Relaxed crystal structures

Rh3InSnSe2 (R-3m), relaxed in r2SCAN:
{"group": "R-3m", "cell": {"a": 5.733, "c": 13.84}, "sites": [["Rh", "9d", 0.5, 0, 0.5], ["In", "3b", 0, 0, 0.5], ["Sn", "3a", 0, 0, 0], ["Se", "6c", 0, 0, 0.2909]]}

Pd3InPbSe2 (R-3m), relaxed in r2SCAN:
{"group": "R-3m", "cell": {"a": 5.751, "c": 15.297}, "sites": [["Pd", "9d", 0.5, 0, 0.5], ["In", "3b", 0, 0, 0.5], ["Pb", "3a", 0, 0, 0], ["Se", "6c", 0, 0, 0.2875]]}

Pd3InBiSe2 (R-3m), relaxed in r2SCAN:
{"group": "R-3m", "cell": {"a": 5.767, "c": 15.018}, "sites": [["Pd", "9d", 0.5, 0, 0.5], ["In", "3b", 0, 0, 0.5], ["Bi", "3a", 0, 0, 0], ["Se", "6c", 0, 0, 0.2906]]}

Hg4Tl2In (R-3m), relaxed in r2SCAN:
{"group": "R-3m", "cell": {"a": 6.283, "c": 17.177}, "sites": [["Hg", "9d", 0.5, 0, 0.5], ["Hg", "3b", 0, 0, 0.5], ["In", "3a", 0, 0, 0], ["Tl", "6c", 0, 0, 0.3229]]}

Rh3InPbSe2 (R-3m), relaxed in r2SCAN:
{"group": "R-3m", "cell": {"a": 5.724, "c": 14.336}, "sites": [["Rh", "9d", 0.5, 0, 0.5], ["In", "3b", 0, 0, 0.5], ["Pb", "3a", 0, 0, 0], ["Se", "6c", 0, 0, 0.2883]]}

Rh3InSnSe2 (R-3m), relaxed in r2SCAN:
{"group": "R-3m", "cell": {"a": 5.654, "c": 14.228}, "sites": [["Rh", "9d", 0.5, 0, 0.5], ["Sn", "3b", 0, 0, 0.5], ["In", "3a", 0, 0, 0], ["Se", "6c", 0, 0, 0.2905]]}

Rh3InSnTe2 (R-3m), relaxed in r2SCAN:
{"group": "R-3m", "cell": {"a": 5.732, "c": 15.18}, "sites": [["Rh", "9d", 0.5, 0, 0.5], ["Sn", "3b", 0, 0, 0.5], ["In", "3a", 0, 0, 0], ["Te", "6c", 0, 0, 0.2942]]}

Ir3InPbS2 (R-3m), relaxed in PBE:
{"group": "R-3m", "cell": {"a": 5.791, "c": 13.84}, "sites": [["Ir", "9d", 0.5, 0, 0.5], ["Pb", "3b", 0, 0, 0.5], ["In", "3a", 0, 0, 0], ["S", "6c", 0, 0, 0.2833]]}

Rh3InGeSe2 (R-3m), relaxed in r2SCAN:
{"group": "R-3m", "cell": {"a": 5.533, "c": 14.118}, "sites": [["Rh", "9d", 0.5, 0, 0.5], ["Ge", "3b", 0, 0, 0.5], ["In", "3a", 0, 0, 0], ["Se", "6c", 0, 0, 0.294]]}

Pd3InBiSe2 (R-3m), relaxed in PBE:
{"group": "R-3m", "cell": {"a": 6.09, "c": 14.136}, "sites": [["Pd", "9d", 0.5, 0, 0.5], ["Bi", "3b", 0, 0, 0.5], ["In", "3a", 0, 0, 0], ["Se", "6c", 0, 0, 0.2875]]}

Rh3TlInSe2 (R-3m), relaxed in r2SCAN:
{"group": "R-3m", "cell": {"a": 5.697, "c": 14.352}, "sites": [["Rh", "9d", 0.5, 0, 0.5], ["In", "3b", 0, 0, 0.5], ["Tl", "3a", 0, 0, 0], ["Se", "6c", 0, 0, 0.2884]]}

Pd3TlInSe2 (R-3m), relaxed in PBE:
{"group": "R-3m", "cell": {"a": 5.821, "c": 15.313}, "sites": [["Pd", "9d", 0.5, 0, 0.5], ["In", "3b", 0, 0, 0.5], ["Tl", "3a", 0, 0, 0], ["Se", "6c", 0, 0, 0.2855]]}

Pt3TlInSe2 (R-3m), relaxed in PBE:
{"group": "R-3m", "cell": {"a": 5.73, "c": 17.705}, "sites": [["Pt", "9d", 0.5, 0, 0.5], ["In", "3b", 0, 0, 0.5], ["Tl", "3a", 0, 0, 0], ["Se", "6c", 0, 0, 0.271]]}

Pd3TlInSe2 (R-3m), relaxed in PBE:
{"group": "R-3m", "cell": {"a": 5.909, "c": 14.674}, "sites": [["Pd", "9d", 0.5, 0, 0.5], ["Tl", "3b", 0, 0, 0.5], ["In", "3a", 0, 0, 0], ["Se", "6c", 0, 0, 0.2882]]}
